Relaxed surfaces of Ta9As (P4/nmm)

Miller indices refer to the conventional cell with roughly a = 3.3 Å, c = 32.5 Å. A slab's termination, or an adsorbate's site, needn't be the most stable one. Unless it was free, the lattice is the bulk crystal's, which may come from another functional.

A (001) slab (2 As and 18 Ta atoms), relaxed in r2SCAN+rVV10:
20
Lattice="3.3325 0 0 0 3.3325 0 0 0 44.8288" pbc="T T F"
As 2.499 2.499 7.423
Ta 0.833 0.833 8.576
Ta 2.499 2.499 10.241
Ta 0.833 0.833 11.844
Ta 2.499 2.499 13.47
Ta 0.833 0.833 15.087
Ta 2.499 2.499 16.717
Ta 0.833 0.833 18.343
Ta 2.499 2.499 19.973
Ta 0.833 0.833 21.603
Ta 2.499 2.499 23.226
Ta 0.833 0.833 24.856
Ta 2.499 2.499 26.486
Ta 0.833 0.833 28.112
Ta 2.499 2.499 29.742
Ta 0.833 0.833 31.358
Ta 2.499 2.499 32.984
Ta 0.833 0.833 34.588
Ta 2.499 2.499 36.253
As 0.833 0.833 37.406
